Relaxed surfaces of LaPr3Co8P8 (P4/mmm)

Miller indices refer to the conventional cell with roughly a = 3.9 Å, c = 20.0 Å. A slab's termination, or an adsorbate's site, needn't be the most stable one. Unless it was free, the lattice is the bulk crystal's, which may come from another functional.

A (001) slab (16 Co, 2 La, 16 P and 6 Pr atoms, net moment 12.7 μB), relaxed in r2SCAN:
40
Lattice="3.8445 0 0 0 7.6889 0 0 0 36.6729" pbc="T T F"
La 0 0 8.214
P 1.922 1.915 9.362
P 1.922 5.774 9.362
Co 0 1.933 10.496
Co 1.922 3.844 10.478
Co 0 5.756 10.496
Co 1.922 0 10.553
P 0 0 11.597
P 0 3.844 11.566
Pr 1.922 1.923 13.129
Pr 1.922 5.766 13.129
P 0 0 14.645
P 0 3.844 14.63
Co 1.922 0 15.73
Co 0 1.925 15.727
Co 1.922 3.844 15.728
Co 0 5.764 15.727
P 1.922 1.924 16.818
P 1.922 5.765 16.818
Pr 0 0 18.332
Pr 0 3.844 18.341
P 1.922 1.92 19.855
P 1.922 5.769 19.855
Co 1.922 0 20.945
Co 0 1.919 20.945
Co 1.922 3.844 20.943
Co 0 5.77 20.945
P 0 0 22.043
P 0 3.844 22.028
Pr 1.922 1.921 23.544
Pr 1.922 5.768 23.544
P 0 0 25.107
P 0 3.844 25.076
Co 1.922 3.844 26.12
Co 1.922 0 26.195
Co 0 1.912 26.177
Co 0 5.777 26.177
P 1.922 1.93 27.311
P 1.922 5.759 27.311
La 0 3.844 28.459

A (001) slab with H added as an adsorbate (32 Co, 1 H, 4 La, 32 P and 12 Pr atoms, net moment 25.1 μB), relaxed in r2SCAN with the first 42 atoms held:
81
Lattice="7.6889 0 0 0 7.6889 0 0 0 36.6729" pbc="T T F"
La 0 0 6.964
La 3.844 0 6.964
P 1.922 1.915 8.112
P 5.767 1.915 8.112
P 1.922 5.774 8.112
P 5.767 5.774 8.112
Co 0 1.933 9.246
Co 3.844 1.933 9.246
Co 1.922 3.844 9.228
Co 5.767 3.844 9.228
Co 0 5.756 9.246
Co 3.844 5.756 9.246
Co 1.922 0 9.303
Co 5.767 0 9.303
P 0 0 10.347
P 3.844 0 10.347
P 0 3.844 10.316
P 3.844 3.844 10.316
Pr 1.922 1.923 11.879
Pr 5.767 1.923 11.879
Pr 1.922 5.766 11.879
Pr 5.767 5.766 11.879
P 0 0 13.395
P 3.844 0 13.395
P 0 3.844 13.38
P 3.844 3.844 13.38
Co 1.922 0 14.48
Co 5.767 0 14.48
Co 0 1.925 14.477
Co 3.844 1.925 14.477
Co 1.922 3.844 14.478
Co 5.767 3.844 14.478
Co 0 5.764 14.477
Co 3.844 5.764 14.477
P 1.922 1.924 15.568
P 5.767 1.924 15.568
P 1.922 5.765 15.568
P 5.767 5.765 15.568
Pr 0 0 17.082
Pr 3.844 0 17.082
Pr 0 3.844 17.091
Pr 3.844 3.844 17.091
P 1.922 1.921 18.612
P 5.767 1.922 18.613
P 1.922 5.768 18.612
P 5.767 5.767 18.613
Co 1.922 0 19.701
Co 5.767 0 19.701
Co 0.001 1.92 19.703
Co 3.844 1.92 19.703
Co 1.922 3.844 19.702
Co 5.767 3.844 19.704
Co 0.001 5.769 19.703
Co 3.844 5.769 19.703
P 0.001 0 20.797
P 3.843 0 20.797
P 0.001 3.844 20.788
P 3.843 3.844 20.788
Pr 1.922 1.921 22.308
Pr 5.767 1.916 22.3
Pr 1.922 5.768 22.308
Pr 5.767 5.773 22.3
P 3.851 3.844 23.841
P 7.682 3.844 23.841
P 3.867 0 23.884
P 7.667 0 23.884
Co 1.922 0 24.931
Co 3.857 1.914 24.944
Co 7.677 1.914 24.944
Co 1.922 3.844 24.876
Co 5.767 3.844 24.875
Co 3.857 5.775 24.944
Co 7.677 5.775 24.944
Co 5.767 0 25.012
P 1.922 1.928 26.022
P 1.922 5.761 26.022
P 5.767 1.969 26.095
P 5.767 5.72 26.095
La 0.086 3.844 27.353
La 3.758 3.844 27.353
H 1.922 3.844 28.834

A (001) slab with O added as an adsorbate (32 Co, 4 La, 1 O, 32 P and 12 Pr atoms, net moment 25.5 μB), relaxed in r2SCAN with the first 42 atoms held:
81
Lattice="7.6889 0 0 0 7.6889 0 0 0 36.6729" pbc="T T F"
La 0 0 6.964
La 3.844 0 6.964
P 1.922 1.915 8.112
P 5.767 1.915 8.112
P 1.922 5.774 8.112
P 5.767 5.774 8.112
Co 0 1.933 9.246
Co 3.844 1.933 9.246
Co 1.922 3.844 9.228
Co 5.767 3.844 9.228
Co 0 5.756 9.246
Co 3.844 5.756 9.246
Co 1.922 0 9.303
Co 5.767 0 9.303
P 0 0 10.347
P 3.844 0 10.347
P 0 3.844 10.316
P 3.844 3.844 10.316
Pr 1.922 1.923 11.879
Pr 5.767 1.923 11.879
Pr 1.922 5.766 11.879
Pr 5.767 5.766 11.879
P 0 0 13.395
P 3.844 0 13.395
P 0 3.844 13.38
P 3.844 3.844 13.38
Co 1.922 0 14.48
Co 5.767 0 14.48
Co 0 1.925 14.477
Co 3.844 1.925 14.477
Co 1.922 3.844 14.478
Co 5.767 3.844 14.478
Co 0 5.764 14.477
Co 3.844 5.764 14.477
P 1.922 1.924 15.568
P 5.767 1.924 15.568
P 1.922 5.765 15.568
P 5.767 5.765 15.568
Pr 0 0 17.082
Pr 3.844 0 17.082
Pr 0 3.844 17.091
Pr 3.844 3.844 17.091
P 1.922 1.922 18.611
P 5.767 1.922 18.614
P 1.922 5.767 18.611
P 5.767 5.767 18.614
Co 1.922 0 19.699
Co 5.767 0 19.703
Co 0.001 1.921 19.702
Co 3.843 1.921 19.702
Co 1.922 3.844 19.701
Co 5.767 3.844 19.706
Co 0.001 5.768 19.702
Co 3.843 5.768 19.702
P 0.002 0 20.795
P 3.842 0 20.795
P 0.002 3.844 20.79
P 3.842 3.844 20.79
Pr 1.922 1.921 22.304
Pr 5.767 1.917 22.295
Pr 1.922 5.768 22.304
Pr 5.767 5.772 22.295
P 3.877 0 23.881
P 7.657 0 23.881
P 3.859 3.844 23.854
P 7.675 3.844 23.854
Co 1.922 0 24.903
Co 3.862 1.913 24.946
Co 7.671 1.913 24.946
Co 1.922 3.844 24.879
Co 5.767 3.844 24.92
Co 3.862 5.776 24.946
Co 7.671 5.776 24.946
Co 5.767 0 25.024
P 1.922 1.926 25.98
P 1.922 5.763 25.98
P 5.767 1.954 26.104
P 5.767 5.735 26.104
La 0.156 3.844 27.524
La 3.689 3.844 27.524
O 1.922 3.844 28.74

A (001) slab (32 Co, 4 La, 32 P and 12 Pr atoms, net moment 24.8 μB), relaxed in r2SCAN with the first 42 atoms held:
80
Lattice="7.6889 0 0 0 7.6889 0 0 0 36.6729" pbc="T T F"
La 0 0 6.964
La 3.844 0 6.964
P 1.922 1.915 8.112
P 5.767 1.915 8.112
P 1.922 5.774 8.112
P 5.767 5.774 8.112
Co 0 1.933 9.246
Co 3.844 1.933 9.246
Co 1.922 3.844 9.228
Co 5.767 3.844 9.228
Co 0 5.756 9.246
Co 3.844 5.756 9.246
Co 1.922 0 9.303
Co 5.767 0 9.303
P 0 0 10.347
P 3.844 0 10.347
P 0 3.844 10.316
P 3.844 3.844 10.316
Pr 1.922 1.923 11.879
Pr 5.767 1.923 11.879
Pr 1.922 5.766 11.879
Pr 5.767 5.766 11.879
P 0 0 13.395
P 3.844 0 13.395
P 0 3.844 13.38
P 3.844 3.844 13.38
Co 1.922 0 14.48
Co 5.767 0 14.48
Co 0 1.925 14.477
Co 3.844 1.925 14.477
Co 1.922 3.844 14.478
Co 5.767 3.844 14.478
Co 0 5.764 14.477
Co 3.844 5.764 14.477
P 1.922 1.924 15.568
P 5.767 1.924 15.568
P 1.922 5.765 15.568
P 5.767 5.765 15.568
Pr 0 0 17.082
Pr 3.844 0 17.082
Pr 0 3.844 17.091
Pr 3.844 3.844 17.091
P 1.922 1.92 18.614
P 5.767 1.92 18.614
P 1.922 5.769 18.614
P 5.767 5.769 18.614
Co 1.922 0 19.705
Co 5.767 0 19.704
Co 0 1.919 19.704
Co 3.844 1.919 19.704
Co 1.922 3.844 19.701
Co 5.767 3.844 19.701
Co 0 5.77 19.704
Co 3.844 5.77 19.704
P 0 0 20.802
P 3.845 0 20.802
P 0 3.844 20.786
P 3.844 3.844 20.786
Pr 1.922 1.923 22.31
Pr 5.767 1.923 22.311
Pr 1.922 5.766 22.31
Pr 5.767 5.766 22.311
P 0 3.844 23.848
P 3.845 3.844 23.848
P 0 0 23.877
P 3.844 0 23.877
Co 0.001 1.911 24.949
Co 3.844 1.911 24.949
Co 1.922 3.844 24.89
Co 5.767 3.844 24.889
Co 0.001 5.778 24.949
Co 3.844 5.778 24.949
Co 1.922 0 24.965
Co 5.767 0 24.964
P 1.922 1.931 26.08
P 5.767 1.93 26.08
P 1.922 5.758 26.08
P 5.767 5.759 26.08
La 0 3.844 27.234
La 3.844 3.844 27.234

A (001) slab with S added as an adsorbate (32 Co, 4 La, 32 P, 12 Pr and 1 S atoms, net moment 25.5 μB), relaxed in r2SCAN with the first 42 atoms held:
81
Lattice="7.6889 0 0 0 7.6889 0 0 0 36.6729" pbc="T T F"
La 0 0 6.964
La 3.844 0 6.964
P 1.922 1.915 8.112
P 5.767 1.915 8.112
P 1.922 5.774 8.112
P 5.767 5.774 8.112
Co 0 1.933 9.246
Co 3.844 1.933 9.246
Co 1.922 3.844 9.228
Co 5.767 3.844 9.228
Co 0 5.756 9.246
Co 3.844 5.756 9.246
Co 1.922 0 9.303
Co 5.767 0 9.303
P 0 0 10.347
P 3.844 0 10.347
P 0 3.844 10.316
P 3.844 3.844 10.316
Pr 1.922 1.923 11.879
Pr 5.767 1.923 11.879
Pr 1.922 5.766 11.879
Pr 5.767 5.766 11.879
P 0 0 13.395
P 3.844 0 13.395
P 0 3.844 13.38
P 3.844 3.844 13.38
Co 1.922 0 14.48
Co 5.767 0 14.48
Co 0 1.925 14.477
Co 3.844 1.925 14.477
Co 1.922 3.844 14.478
Co 5.767 3.844 14.478
Co 0 5.764 14.477
Co 3.844 5.764 14.477
P 1.922 1.924 15.568
P 5.767 1.924 15.568
P 1.922 5.765 15.568
P 5.767 5.765 15.568
Pr 0 0 17.082
Pr 3.844 0 17.082
Pr 0 3.844 17.091
Pr 3.844 3.844 17.091
P 1.922 1.921 18.61
P 5.767 1.921 18.613
P 1.922 5.767 18.61
P 5.767 5.767 18.613
Co 1.922 0 19.698
Co 5.767 0 19.701
Co 0.001 1.92 19.702
Co 3.844 1.92 19.702
Co 1.922 3.844 19.701
Co 5.767 3.844 19.705
Co 0.001 5.768 19.702
Co 3.844 5.768 19.702
P 0.002 0 20.794
P 3.843 0 20.794
P 0.002 3.844 20.788
P 3.843 3.844 20.788
Pr 1.922 1.917 22.3
Pr 5.767 1.915 22.294
Pr 1.922 5.772 22.3
Pr 5.767 5.773 22.294
P 3.853 3.844 23.843
P 7.681 3.844 23.843
P 3.864 7.688 23.883
P 7.67 7.688 23.883
Co 3.854 1.914 24.941
Co 7.679 1.914 24.941
Co 1.922 3.844 24.873
Co 5.767 3.844 24.893
Co 3.854 5.774 24.941
Co 7.679 5.774 24.941
Co 1.922 7.688 24.932
Co 5.767 -0.001 25.006
P 1.922 1.943 26.001
P 1.922 5.744 26.001
P 5.767 1.955 26.078
P 5.767 5.732 26.078
La 0.07 3.842 27.495
La 3.774 3.842 27.495
S 1.922 3.842 29.406
